Relaxed structures: amorphous SiO2/HfO2 with an oxide layer of 75% Be and 25% Na

Each slab has the added oxide between SiO2 below and HfO2 above. Learned potentials melted, quenched and relaxed it. DFT then relaxed only its middle, for up to 12 steps.

A slab (Be6Hf24Na2O103Si24), relaxed in r2SCAN:
159
Lattice="10.5 0 0 0 10.5 0 0 0 28" pbc="T T F"
O 7.487 4.775 5.355
O 4.785 4.361 5.464
O 6.222 2.207 5.627
O 2.153 3.563 5.824
O 9.976 4.324 5.788
O 9.567 6.902 5.82
Si 6.265 3.812 5.913
O 1.538 8.068 6.04
O 0.274 1.742 6.114
Si 8.825 5.439 6.118
O 9.984 9.557 6.209
O 6.051 10.086 6.187
O 8.296 1.01 6.281
Si 3.409 4.463 6.347
Si 0.625 3.317 6.358
O 2.889 5.972 6.369
O 4.306 8.141 6.444
Si 6.728 1.001 6.611
Si 10.488 8.053 6.558
Si 9.77 0.587 6.701
Si 2.859 7.511 6.809
Si 5.507 8.925 7.19
O 6.395 3.799 7.534
O 8.242 5.737 7.604
O 6.797 7.999 7.628
O 0.604 3.731 7.912
O 3.838 4.085 7.881
O 6.477 1.127 8.239
O 0.049 7.833 8.21
O 9.853 0.628 8.308
Si 7.15 6.618 8.421
O 2.609 7.785 8.392
Si 5.287 4.387 8.543
O 4.895 9.647 8.508
O 5.663 5.964 8.609
Si 1.264 8.153 9.227
Si 0.784 3.431 9.523
Si 6.21 1.945 9.63
O 1.263 9.748 9.614
Si 0.129 0.426 9.686
O 5.345 3.341 9.777
O 7.848 7.039 9.783
O 0.975 1.81 9.895
O 9.836 3.911 10.027
Si 5.494 9.81 10.045
O 7.684 2.302 10.154
O 7.104 9.802 10.197
O 2.015 4.114 10.319
O 5.165 0.896 10.426
O 1.072 7.263 10.54
O 9.577 0.09 10.844
Si 8.577 3.458 10.924
O 7.569 4.73 10.99
Na 2.875 1.374 11.176
Si 7.846 6.303 11.218
O 4.831 8.779 11.151
Si 8.107 10.197 11.447
O 4.02 6.196 11.557
O 9.314 6.482 11.841
O 6.536 6.857 11.968
Si 0.365 6.959 11.976
Si 5.014 7.379 12.023
Hf 2.705 4.759 12.131
O 9.082 2.942 12.321
O 8.208 8.874 12.332
O 7.532 0.818 12.435
O 1.171 5.726 12.636
O 2.352 2.877 12.904
O 0.399 8.229 12.937
Be 8.084 2.115 13.064
O 4.832 7.453 13.689
O 1.835 0.542 13.961
Be 5.103 5.834 13.995
Hf 9.169 8.404 13.967
O 3.763 5.004 14.081
Na 6.282 0.611 14.248
Si 1.844 2.163 14.265
O 7.34 2.574 14.297
O 6.347 5.099 14.32
O 8.778 6.701 14.626
O 2.784 8.727 14.88
O 0.527 2.666 14.986
Be 4.201 8.183 14.997
Si 6.894 3.839 15.141
Si 1.657 9.835 15.052
O 0.056 9.463 15.249
O 7.877 9.551 15.239
O 3.078 2.386 15.389
Be 8.54 5.934 15.846
Hf 3.686 4.319 15.955
Be 9.245 10.106 15.984
Be 10.106 2.377 16.135
O 8.119 4.437 16.11
O 9.181 1.128 16.248
O 5.715 3.3 16.167
O 5.146 8.214 16.314
O 5.351 0.421 16.354
O 2.019 0.048 16.542
O 2.135 5.335 16.598
O 5.076 5.505 16.946
Hf 3.74 1.222 17.042
Hf 6.707 9.566 16.956
O 8.885 6.438 17.274
O 8.866 9.483 17.45
O 10.002 2.94 17.623
O 3.91 3.018 17.863
Hf 4.972 7.131 18.072
O 3.05 7.963 18.066
Hf 8.877 1.208 18.229
Hf 8.857 4.478 18.158
Hf 5.737 3.855 18.256
Hf 1.807 6.26 18.265
O 6.81 8.037 18.332
O 7.482 2.868 18.366
O 0.473 7.953 18.378
Hf 1.747 9.56 18.368
Hf 8.925 7.896 18.593
O 7.11 0.28 18.665
O 3.398 0.226 18.752
O 6.98 5.385 18.848
O 0.138 0.291 18.858
O 0.057 5.403 18.888
O 3.646 5.67 18.917
O 8.828 4.08 20.449
O 5.329 9.33 20.45
O 1.831 4.081 20.452
O 5.333 4.078 20.45
O 1.835 9.331 20.456
O 8.83 9.329 20.452
O 1.831 1.359 20.648
O 5.329 1.358 20.649
O 8.83 1.356 20.646
O 1.832 6.609 20.646
O 5.331 6.607 20.644
O 8.831 6.608 20.647
Hf 0.081 0.246 20.937
Hf 3.58 0.244 20.938
Hf 7.079 0.245 20.934
Hf 0.08 5.496 20.934
Hf 3.581 5.495 20.933
Hf 7.08 5.495 20.933
Hf 1.831 2.832 22.037
Hf 5.33 2.832 22.037
Hf 8.829 2.833 22.034
Hf 1.833 8.08 22.038
Hf 5.331 8.081 22.035
Hf 8.831 8.081 22.038
O 0.078 4.128 22.408
O 3.582 4.127 22.408
O 7.081 4.129 22.411
O 0.08 9.377 22.412
O 3.584 9.376 22.414
O 7.078 9.378 22.409
O 0.08 1.687 22.461
O 3.579 1.685 22.463
O 7.081 1.686 22.459
O 0.082 6.936 22.461
O 3.582 6.934 22.459
O 7.081 6.936 22.459

A slab (Be6Hf24Na2O103Si24), relaxed in r2SCAN:
159
Lattice="10.5 0 0 0 10.5 0 0 0 27" pbc="T T F"
O 8.751 1.072 5.044
O 0.899 1.515 5.161
O 9.747 3.645 5.251
O 7.981 8.925 5.322
O 6.188 0.344 5.522
O 9.071 6.394 5.528
O 3.649 1.097 5.576
Si 9.928 2.061 5.632
Si 7.746 10.481 5.761
O 7.373 4.471 5.9
Si 8.949 4.845 6.033
Si 2.13 1.106 6.159
Si 8.864 7.868 6.203
O 10.311 8.581 6.282
Si 5.07 1.144 6.374
O 5.533 2.681 6.54
O 1.906 10.106 6.736
Si 6.373 3.944 7.051
O 9.815 1.931 7.261
O 2.064 2.247 7.293
O 8.029 0.079 7.367
O 5.334 5.141 7.392
Si 0.784 9.171 7.419
O 9.45 4.824 7.59
O 8.181 7.773 7.688
O 4.922 0.519 7.874
O 1.421 7.861 8.105
Si 9.256 0.728 8.199
O 7.304 3.575 8.344
O 10.433 10.126 8.431
O 3.167 4.187 8.541
Si 4.35 5.271 8.66
O 3.718 6.763 8.74
Si 2.384 2.801 8.756
Si 8.496 4.538 8.894
Si 2.376 7.458 9.341
Si 8.175 7.461 9.264
O 0.965 2.956 9.447
O 7.815 5.912 9.398
Si 4.687 0.92 9.457
O 8.743 1.23 9.618
O 3.263 1.708 9.552
O 2.541 8.967 9.908
O 5.17 4.955 10.013
O 5.768 1.86 10.232
O 9.283 3.989 10.191
O 9.523 7.836 10.199
O 7.251 8.423 10.257
O 4.703 10.122 10.389
O 1.71 6.551 10.476
Na 0.769 10.02 10.728
Si 0.153 3.347 10.752
Si 8.881 1.153 11.226
Si 3.494 9.38 11.176
Si 8.536 8.585 11.297
O 10.278 1.929 11.571
Si 5.102 4.948 11.632
O 9.099 10.083 11.579
O 4.04 7.983 11.723
Si 6.083 2.049 11.832
O 1.05 4.009 11.879
O 7.689 1.819 11.997
O 2.542 10.294 12.074
O 5.815 3.592 12.21
O 3.61 4.932 12.203
O 5.903 6.176 12.303
Hf 2.001 6.08 12.394
Be 5.249 7.531 12.463
O 8.33 7.907 12.726
O 5.406 1.03 12.882
Be 0.885 2.91 13.07
O 0.071 6.139 13.136
Be 2.358 0.348 13.533
O 2.144 2.081 13.547
O 5.888 8.45 13.579
O 2.434 7.444 13.753
O 10.203 3.545 14.055
Si 7.454 8.195 14.052
Si 0.251 5.079 14.293
Na 6.224 5.182 14.287
O 1.88 4.818 14.375
O 3.499 10.041 14.467
O 1.105 10.284 14.511
Hf 5.45 10.342 14.497
O 7.708 9.621 14.726
O 9.423 1.381 15.125
Hf 2.88 3.171 15.127
O 7.526 7.01 15.149
O 7.265 3.583 15.276
Hf 2.542 8.437 15.377
Si 0.415 0.809 15.511
O 6.546 1.043 15.618
O 4.562 4.267 15.725
O 10.121 5.362 15.763
O 4.119 1.71 15.959
O 1.316 2.092 15.96
Hf 9.047 3.396 15.99
O 0.772 7.825 16.181
O 3.941 7.079 16.273
Hf 8.221 0.271 16.439
Hf 5.916 2.752 16.554
O 5.051 9.447 16.553
O 10.397 0.087 16.895
Be 5.009 7.974 16.938
O 2.378 4.144 17.068
Hf 7.892 7.035 17.109
O 8.131 2.095 17.324
O 8.158 5.017 17.332
O 8.552 8.944 17.321
O 2.351 9.443 17.431
Be 1.423 2.716 17.454
Hf 4.014 5.373 17.451
Hf 3.86 0.416 17.608
O 0.023 3.505 17.614
Hf 0.602 5.403 17.624
Hf 0.41 8.842 17.765
O 5.961 7.071 17.862
O 5.736 4.257 18.028
O 5.54 1.448 18.15
O 2.352 1.67 18.193
O 2.257 6.461 18.19
O 9.717 6.922 18.161
Be 7.172 4.633 18.423
O 0.538 0.183 19.772
O 4.04 0.178 19.77
O 7.544 0.176 19.77
O 0.546 5.433 19.777
O 4.038 5.426 19.774
O 7.539 5.427 19.772
O 0.541 2.711 19.963
O 4.041 2.704 19.966
O 7.543 2.703 19.966
O 0.543 7.959 19.966
O 4.041 7.952 19.968
O 7.543 7.953 19.967
Hf 2.289 1.592 20.252
Hf 5.791 1.59 20.254
Hf 9.293 1.591 20.255
Hf 2.291 6.84 20.261
Hf 5.791 6.84 20.257
Hf 9.293 6.842 20.256
Hf 0.542 4.176 21.358
Hf 4.04 4.175 21.357
Hf 7.542 4.175 21.355
Hf 0.542 9.429 21.356
Hf 4.042 9.426 21.354
Hf 7.543 9.426 21.355
O 2.29 0.221 21.725
O 5.791 0.219 21.726
O 9.29 0.219 21.73
O 2.292 5.47 21.737
O 5.79 5.468 21.73
O 9.289 5.469 21.727
O 2.289 3.027 21.781
O 5.792 3.027 21.78
O 9.293 3.027 21.783
O 2.292 8.28 21.784
O 5.792 8.278 21.781
O 9.293 8.278 21.783

A slab (Be6Hf24Na2O103Si24), relaxed in r2SCAN:
159
Lattice="10.5 0 0 0 10.5 0 0 0 28" pbc="T T F"
O 8.5 3.417 5.135
O 6.526 1.433 5.654
Si 7.221 2.867 6.055
O 3.839 0.305 6.223
O 5.876 3.805 6.268
Si 9.366 3.855 6.525
Si 5.399 0.698 6.62
O 0.466 3.497 6.745
O 9.153 5.465 6.677
O 6.089 9.77 6.888
O 1.533 9.385 7.074
Si 2.679 0.043 7.371
O 8.234 2.994 7.407
O 3.312 3.668 7.368
O 7.688 7.738 7.465
O 1.906 1.447 7.603
Si 4.943 3.433 7.578
Si 1.785 3.06 7.67
O 5.182 1.82 7.81
Si 8.811 6.591 7.798
O 10.291 7.312 7.99
Si 6.584 8.789 8.055
Si 1.046 8.331 8.253
O 2.461 7.602 8.697
O 5.242 8.067 8.678
O 3.459 9.999 8.717
O 5.672 4.279 8.758
O 8.081 5.749 8.995
O 7.314 9.8 9.104
O 1.367 3.552 9.166
Si 3.756 8.474 9.249
O 0.505 9.265 9.467
Si 6.693 5.158 9.683
O 0.576 1.416 10.419
O 5.874 6.288 10.379
Na 8.578 2.133 10.482
Si 1.187 2.904 10.64
Si 7.683 9.828 10.739
Si 0.41 10.285 10.722
O 7.201 4.051 10.793
O 3.889 8.171 10.831
O 9.246 10.284 10.979
Be 5.181 7.278 11.226
O 6.765 0.554 11.376
O 2.566 3.008 11.432
O 0.129 3.824 11.437
O 7.289 8.513 11.531
O 1.596 9.831 11.677
O 4.974 2.337 11.763
Be 3.003 9.142 11.951
O 4.332 10.128 12.243
Si 5.418 0.856 12.251
Si 3.837 3.349 12.337
Si 7.736 4.205 12.315
O 4.302 4.914 12.286
O 8.812 5.459 12.293
O 0.954 6.045 12.536
Si 10.313 4.909 12.607
O 8.439 2.825 12.694
O 5.629 7.096 12.77
Be 6.915 8.033 12.909
O 2.674 8.073 13.233
Si 5.298 5.614 13.37
O 6.645 4.686 13.465
Si 1.22 7.344 13.479
O 10.376 8.241 13.459
O 0.303 1.615 13.713
Be 9.551 2.59 13.84
O 5.46 0.908 13.902
O 3.592 3.15 13.91
Be 4.338 10.14 13.876
O 10.127 4.236 14.105
O 2.97 0.451 14.273
O 7.428 8.439 14.334
Si 1.387 0.898 14.626
O 4.822 8.928 14.803
O 4.688 5.864 14.86
O 1.519 6.842 15.006
Hf 9.335 8.53 15.073
O 8.544 2.589 15.232
Hf 4.116 1.95 15.344
Hf 3.39 7.568 15.279
Be 6.195 8.395 15.356
O 0.785 10.081 15.403
O 9.191 6.634 15.655
Hf 8.893 4.684 15.806
O 8.426 0.029 15.904
O 1.911 1.8 15.942
Si 7.637 1.508 15.999
O 6.092 1.908 16.125
O 6.237 7.29 16.53
Na 1.665 5.072 16.561
O 3.992 3.561 16.764
O 7.081 4.448 16.933
O 2.872 8.784 16.859
O 10.237 4.05 17.006
O 3.418 6.359 16.976
O 3.845 0.674 17.15
Hf 5.218 5.485 17.106
O 9.839 8.986 17.086
O 6.346 9.82 17.225
Hf 1.724 0.018 17.269
Si 8.987 10.464 17.564
O 7.991 1.487 17.672
O 10.316 0.887 17.776
Si 5.177 0.155 17.971
Hf 6.683 8.065 18.422
Hf 6.909 3.068 18.522
O 1.304 6.724 18.518
Hf 3.465 2.754 18.554
Hf 0.12 2.856 18.56
O 8.374 6.988 18.612
Hf 3.055 7.69 18.56
O 1.895 1.558 18.664
Hf 10.17 7.771 18.673
O 5.386 1.559 18.807
O 5.116 6.826 18.751
O 5.173 4.193 18.94
O 1.751 4.008 18.963
O 1.55 9.296 18.988
O 4.833 9.448 19.041
O 8.494 9.67 18.95
O 8.685 3.733 19.106
O 3.344 2.974 20.667
O 6.841 2.978 20.67
O 10.347 2.982 20.665
O 3.346 8.226 20.658
O 6.846 8.23 20.662
O 10.345 8.232 20.666
O 3.347 0.253 20.86
O 6.848 0.257 20.855
O 10.347 0.258 20.852
O 3.345 5.5 20.854
O 6.847 5.505 20.857
O 10.344 5.509 20.863
Hf 1.593 4.39 21.149
Hf 5.096 4.386 21.148
Hf 1.596 9.64 21.144
Hf 5.097 9.639 21.144
Hf 8.597 9.641 21.145
Hf 8.596 4.392 21.151
Hf 10.347 1.725 22.247
Hf 3.347 6.974 22.242
Hf 6.847 6.976 22.245
Hf 3.346 1.723 22.251
Hf 6.847 1.723 22.25
Hf 10.346 6.979 22.251
O 1.592 3.017 22.623
O 5.092 3.018 22.627
O 8.598 3.017 22.621
O 1.598 8.269 22.617
O 5.095 8.268 22.616
O 8.595 8.271 22.618
O 1.595 0.575 22.673
O 5.099 0.577 22.672
O 8.597 0.575 22.673
O 1.598 5.828 22.674
O 5.096 5.827 22.668
O 8.594 5.829 22.679

A slab (Be6Hf24Na2O103Si24), relaxed in r2SCAN:
159
Lattice="10.5 0 0 0 10.5 0 0 0 27" pbc="T T F"
O 1.021 2.878 5.021
O 8.848 3.365 5
O 8.934 8.699 5.148
O 9.662 0.844 5.151
O 3.728 3.622 5.186
O 1.872 5.429 5.207
O 8.555 5.945 5.23
O 5.6 1.878 5.489
Si 10.038 2.383 5.54
O 6.349 4.383 5.482
Si 2.183 3.877 5.616
Si 7.954 4.515 5.747
O 3.03 7.819 5.835
Si 5.149 3.364 5.934
Si 9.135 7.288 5.949
Si 8.817 10.15 5.883
O 4.617 9.996 6.003
O 7.244 10.468 6
O 0.26 7.228 6.127
Si 1.817 6.752 6.163
Si 5.798 0.552 6.379
Si 4.233 8.568 6.67
O 5.679 7.827 6.865
O 10.024 2.492 7.168
O 2.139 3.711 7.237
O 8.223 7.359 7.308
O 8.171 4.303 7.362
O 9.385 9.998 7.384
O 4.959 3.397 7.562
O 2.187 6.271 7.674
O 5.723 0.973 7.961
Si 6.803 7.678 8.034
Si 9.48 3.697 8.11
O 0.044 4.913 8.213
O 3.749 8.803 8.184
O 1.15 9.013 8.181
Si 1.66 4.864 8.269
Si 5.061 2.251 8.691
Si 10.202 9.527 8.665
O 6.329 6.462 9.015
O 6.911 8.988 8.973
Si 2.493 8.881 9.242
O 3.554 2.078 9.261
O 9.387 8.378 9.547
O 9.403 3.14 9.623
O 2.386 4.544 9.646
O 10.285 0.284 9.677
O 5.988 2.635 9.977
O 2.304 7.503 10.091
Si 7.936 8.715 10.199
Si 2.82 3.111 10.28
O 2.777 9.981 10.457
Si 6.098 6.429 10.627
O 1.425 2.442 10.719
Si 10.385 2.97 10.93
O 8.122 10.096 11.011
O 4.595 6.753 11.078
O 7.269 7.53 11.126
Si 9.664 0.203 11.182
O 6.361 4.94 11.198
Si 5.577 3.523 11.308
O 3.952 3.55 11.363
Si 3.04 7.088 11.489
O 0 4.398 11.65
Na 6.457 0.698 11.7
O 9.668 1.739 11.729
O 10.392 9.638 12.088
Si 3.102 9.988 12.146
O 2.195 5.903 12.199
O 4.455 0.306 12.54
O 3.173 8.372 12.462
O 6.074 2.737 12.606
Si 0.89 5.119 12.841
Na 8.818 7.614 12.958
O 2.029 0.109 13.186
Be 0.563 10.34 13.28
Be 7.421 2.625 13.483
O 10.389 6.164 13.576
O 7.742 1.174 13.696
O 1.262 3.991 13.926
Hf 4.866 1.645 14.218
O 7.701 3.883 14.248
O 7.322 6.677 14.287
O 3.704 3.085 14.504
Be 7.003 5.216 14.5
O 10.097 10.461 14.469
Be 8.892 0.969 14.679
Be 10.261 5.584 14.981
Be 10.204 9.136 15.163
O 6.141 2.139 15.733
Hf 2.209 3.695 15.726
O 4.083 0.749 15.769
O 1.037 8.723 15.843
O 1.022 5.585 15.893
O 9.028 8.462 15.867
O 1.5 1.723 16.045
O 9.066 1.887 15.962
O 9.086 5.293 16.002
O 6.445 5.109 16.053
O 3.522 5.373 16.08
Hf 7.714 6.942 16.223
O 3.584 8.65 16.171
Hf 2.332 10.397 16.348
Hf 7.646 3.383 16.372
Hf 2.392 7.036 16.56
O 6.111 7.308 17.297
Hf 5.076 1.635 17.519
Hf 10.36 1.74 17.526
O 0.913 3.595 17.514
Hf 4.927 5.046 17.534
O 6.099 10.429 17.613
Hf 10.327 5.272 17.682
Hf 10.104 8.82 17.691
Hf 4.954 8.87 17.682
O 3.69 3.38 17.753
O 0.916 10.434 17.784
O 6.227 3.381 17.897
O 0.933 7.063 17.95
O 8.929 3.508 18.032
O 3.524 0.026 18.082
O 3.673 6.887 18.126
O 8.845 6.959 18.052
O 8.982 10.45 18.086
O 4.779 1.715 19.727
O 10.026 1.712 19.708
O 4.777 5.213 19.727
O 10.026 5.207 19.712
O 4.779 8.709 19.726
O 10.027 8.712 19.709
O 2.251 1.711 19.914
O 7.498 1.708 19.911
O 2.252 5.207 19.917
O 7.497 5.209 19.905
O 2.253 8.712 19.916
O 7.498 8.708 19.902
Hf 3.369 3.459 20.213
Hf 8.615 3.459 20.189
Hf 3.37 6.96 20.21
Hf 8.617 6.958 20.189
Hf 3.367 10.462 20.209
Hf 8.615 10.458 20.188
Hf 0.774 1.708 21.297
Hf 6.034 1.707 21.309
Hf 0.778 5.206 21.299
Hf 6.034 5.208 21.306
Hf 0.778 8.71 21.297
Hf 6.035 8.706 21.304
O 1.926 3.456 21.734
O 4.739 3.463 21.686
O 7.182 3.46 21.722
O 9.984 3.458 21.664
O 1.924 6.959 21.726
O 4.738 6.96 21.686
O 7.183 6.959 21.72
O 9.985 6.96 21.664
O 1.923 10.459 21.73
O 4.738 10.462 21.681
O 7.182 10.453 21.723
O 9.982 10.464 21.663

A slab (Be6Hf24Na2O103Si24), relaxed in r2SCAN:
159
Lattice="10.5 0 0 0 10.5 0 0 0 28" pbc="T T F"
O 0.058 4.29 5.205
O 0.013 8.662 5.197
O 9.067 2.102 5.313
O 8.322 10.027 5.276
O 1.52 6.485 5.448
O 8.272 7.332 5.47
O 2.578 8.879 5.537
O 6.614 1.457 5.594
O 2.605 4.09 5.57
O 8.034 4.657 5.667
Si 9.034 8.709 5.846
Si 8.101 0.973 5.949
Si 9.26 3.594 5.874
Si 1.323 4.971 5.944
Si 1.286 8.006 5.925
O 4.821 10.1 5.96
O 4.25 2.17 6.054
O 4.728 7.453 6.091
Si 5.319 1.043 6.45
O 4.949 4.838 6.392
Si 3.943 8.838 6.387
Si 3.852 3.66 6.482
Si 8.076 6.075 6.474
Si 5.199 6.271 7.097
O 6.773 6.34 7.358
O 9.481 3.463 7.491
O 1.049 8.034 7.538
O 9.126 8.83 7.471
O 8.233 0.871 7.572
O 1.112 4.947 7.573
O 9.29 6.03 7.556
O 5.707 0.946 8.04
O 3.523 3.583 8.042
O 3.565 8.89 7.966
Si 10.117 4.784 8.195
O 4.507 6.543 8.544
Si 10.39 8.672 8.473
Si 7.152 0.854 8.791
O 1.491 1.993 8.819
O 0.204 10.214 8.84
Si 2.263 3.385 8.967
Si 3.971 7.967 9.255
O 7.491 2.182 9.667
Si 0.722 0.881 9.793
O 10.207 4.629 9.75
O 10.072 7.795 9.778
O 7.329 10.07 9.754
O 2.537 8.039 10.077
O 2.184 4.151 10.308
O 5.064 8.514 10.275
O 10.028 1.722 10.487
O 1.774 0.155 10.792
Be 0.722 4.279 10.819
Si 8.513 2.189 10.939
Si 2.176 9.121 11.283
Si 9.923 7.848 11.41
Si 7.547 9.941 11.369
O 8.665 8.845 11.702
Be 4.867 9.16 11.654
O 8.359 3.548 11.757
O 7.997 0.943 11.864
O 0.853 8.43 11.964
O 9.674 6.42 12.09
O 0.442 3.838 12.251
O 3.442 9.173 12.259
O 6.173 9.873 12.259
Hf 9.01 4.821 13.101
Be 6.515 0.791 13.248
Na 2.58 6.956 13.308
O 5.474 1.918 13.357
O 2.847 4.034 13.494
Si 1.273 3.73 13.638
O 7.32 5.792 13.639
O 4.636 6.686 14.235
O 7.626 0.646 14.342
Hf 4.484 3.198 14.346
O 0.356 10.058 14.406
O 0.345 4.871 14.455
O 1.002 2.448 14.6
Si 6.079 6.055 14.627
O 8.697 3.327 14.668
Be 0.58 0.932 15.195
Si 8.253 1.813 15.206
O 5.759 4.533 15.301
O 2.231 8.102 15.287
Si 1.073 9.247 15.578
O 6.371 7.149 15.831
O 3.748 2.37 15.875
O 9.681 1.502 16.005
Hf 4.184 7.731 16.113
Hf 10.394 3.653 16.161
O 7.097 2.071 16.345
O 1.565 0.122 16.372
O 4.815 9.478 16.622
Na 6.795 10.349 16.601
O 7.967 5.371 16.737
O 0.129 8.418 16.707
O 3.125 6.003 16.847
Be 7.472 6.815 16.819
Hf 6.809 3.804 17.154
O 0.211 5.385 17.228
O 1.091 2.595 17.404
Hf 1.47 7.021 17.565
Hf 3.081 2.465 17.728
O 9.08 3.368 17.777
O 2.634 8.701 17.808
O 8.687 10.443 17.788
O 4.921 3.779 17.933
Be 1.967 10.186 17.852
O 8.216 7.429 17.978
O 4.952 7.312 18.177
Hf 9.784 1.467 18.36
O 3.074 0.698 18.568
Hf 4.035 5.536 18.634
Hf 9.121 5.556 18.604
Hf 9.486 8.866 18.576
Hf 4.604 9.379 18.677
O 0.619 10.285 18.879
O 6.049 0.161 18.977
O 2.682 3.893 19.141
O 7.248 4.355 19.094
O 0.092 7.199 19.136
O 2.455 6.493 19.37
O 8.475 1.405 19.998
O 0.43 1.922 20.183
O 10.448 4.912 20.243
O 3.332 9.42 20.31
O 8.372 6.215 20.425
O 4.955 5.429 20.541
O 8.544 9.045 20.481
O 5.86 8.803 20.622
Hf 1.749 0.252 20.822
Hf 1.463 3.597 20.787
Hf 6.447 3.91 20.808
Hf 6.889 0.149 20.89
O 5.752 1.988 20.962
Hf 1.355 6.859 21.044
O 0.897 8.828 21.159
O 2.776 2.148 21.314
Hf 7.027 7.332 21.57
Hf 9.447 1.833 21.732
O 2.391 5.054 21.793
O 8.08 3.329 21.854
Hf 9.235 5.141 21.95
Hf 4.235 8.968 22.025
Hf 9.62 9.112 22.191
O 0.267 0.384 22.343
O 6.957 5.404 22.256
O 2.938 7.382 22.251
O 8.269 0.29 22.398
Hf 4.362 1.739 22.395
O 0.043 3.522 22.375
Hf 4.245 5.641 22.356
O 10.318 6.801 22.436
O 5.553 0.049 22.516
O 3.04 0.031 22.555
O 5.324 7.354 22.789
O 4.692 3.689 22.87
O 8.086 8.09 22.962

A slab (Be6Hf24Na2O103Si24), relaxed in r2SCAN:
159
Lattice="10.5 0 0 0 10.5 0 0 0 28" pbc="T T F"
O 4.976 3.59 5.477
O 7.311 4.863 5.528
O 5.118 6.359 5.537
O 6.064 8.851 5.589
O 5.819 0.955 5.678
O 8.28 0.032 5.809
O 8.697 2.614 5.783
O 0.345 1.408 5.855
O 3.318 1.573 5.955
Si 5.746 4.946 5.993
Si 4.845 2.131 6.229
O 3.46 8.271 6.192
Si 6.719 10.214 6.214
Si 8.514 4.124 6.34
O 9.864 5.05 6.286
Si 5.002 7.804 6.266
Si 9.296 1.217 6.359
Si 1.825 1.175 6.533
O 1.703 10.051 6.538
O 1.164 7.209 6.744
Si 2.095 8.552 7.019
Si 0.31 5.913 7.318
O 5.679 4.941 7.626
O 5.481 2.404 7.739
O 1.847 2.175 7.821
O 7.958 3.794 7.837
O 5.318 7.782 7.866
O 6.62 9.999 7.851
O 9.252 0.925 7.988
O 1.253 4.799 8.05
Si 6.4 3.652 8.31
O 9.771 6.56 8.343
O 2.117 8.838 8.617
Si 1.799 3.466 8.799
Si 5.643 9.071 8.8
O 8.858 8.914 9.017
O 4.357 10.012 9.118
Si 9.083 0.029 9.326
O 3.152 3.848 9.564
Si 9.522 7.534 9.628
Si 2.89 9.704 9.748
O 0.725 2.844 9.907
O 6.564 3.481 9.863
O 10.481 0.233 10.11
O 2.453 0.722 10.088
Na 8.933 3.585 10.146
O 6.228 8.686 10.237
O 8.005 0.765 10.332
O 0.369 7.76 10.447
O 2.498 6.192 10.466
Si 1.055 1.356 10.566
O 8.551 6.813 10.71
Si 3.473 4.91 10.8
O 5.003 5.365 10.807
Be 6.22 4.518 10.879
O 2.639 8.781 11.055
Si 1.757 7.413 11.202
O 7.46 4.784 11.831
Si 6.089 8.772 11.854
Si 7.806 0.831 11.965
O 1.087 1.551 12.146
Si 7.847 6.349 12.097
O 3.122 4.274 12.228
O 6.599 7.339 12.374
O 7.104 9.937 12.4
O 7.104 2.197 12.521
O 4.701 9.219 12.494
O 9.219 0.63 12.746
O 1.408 7.02 12.73
O 9.58 3.18 12.793
Be 8.063 3.541 12.901
Be 4.407 0.039 13.027
Si 10.324 1.798 13.134
Be 3.789 4.842 13.435
O 4.529 1.37 13.526
O 8.651 6.306 13.513
O 3.622 6.342 13.964
Si 2.021 6.587 14.176
Hf 5.785 2.602 14.348
O 7.498 4.057 14.322
O 4.853 4.396 14.457
O 0.369 1.361 14.586
Na 8.434 9.922 14.56
O 1.414 5.197 14.844
Si 7.903 5.564 14.808
Be 4.9 5.923 15
O 7.012 1.292 15.234
O 6.569 6.498 15.152
O 1.715 7.81 15.184
O 8.945 5.539 16.048
O 4.789 2.296 16.288
O 9.995 9.693 16.422
Hf 0.571 1.063 16.515
Hf 0.694 4.459 16.53
O 4.497 6.469 16.46
O 7.326 9.418 16.484
O 9.893 2.793 16.55
O 4.882 9.521 16.633
Hf 6.123 0.698 16.84
O 1.969 2.423 16.907
Hf 6.223 7.693 16.95
Hf 0.932 8.276 16.904
O 1.989 10.147 17.147
O 0.415 6.325 17.178
O 7.005 3.21 17.538
O 2.404 4.622 17.738
O 6.962 5.824 17.721
Hf 3.676 2.791 17.842
Be 6.295 4.49 17.816
Hf 3.548 6.177 18.136
Hf 8.961 6.267 18.076
Hf 3.615 9.56 18.13
Hf 8.703 9.655 18.059
Hf 8.72 2.609 18.162
O 2.435 7.854 18.192
O 7.528 0.812 18.284
O 7.699 7.936 18.365
O 10.097 0.933 18.482
O 4.54 0.955 18.522
O 4.868 4.434 18.528
O 9.804 4.406 18.586
O 4.929 7.886 18.631
O 10.115 8.109 18.602
O 3.631 6.186 20.246
O 8.879 6.191 20.246
O 3.629 9.702 20.243
O 8.877 9.701 20.242
O 3.629 2.693 20.251
O 8.88 2.689 20.251
O 0.904 2.691 20.45
O 6.155 2.688 20.44
O 0.901 6.188 20.443
O 6.153 6.184 20.447
O 0.902 9.692 20.44
O 6.151 9.687 20.443
Hf 5.036 0.938 20.732
Hf 10.286 0.941 20.735
Hf 5.036 4.434 20.737
Hf 10.288 4.438 20.738
Hf 5.042 7.936 20.733
Hf 10.289 7.941 20.73
Hf 2.372 2.689 21.837
Hf 7.619 2.685 21.833
Hf 2.374 6.188 21.829
Hf 7.624 6.185 21.832
Hf 2.373 9.693 21.827
Hf 7.624 9.69 21.829
O 3.662 0.941 22.206
O 8.911 0.937 22.207
O 3.664 4.44 22.21
O 8.911 4.44 22.206
O 3.666 7.942 22.199
O 8.916 7.942 22.199
O 1.22 0.938 22.261
O 6.469 0.938 22.258
O 1.223 4.442 22.264
O 6.472 4.433 22.262
O 1.227 7.941 22.252
O 6.477 7.936 22.258
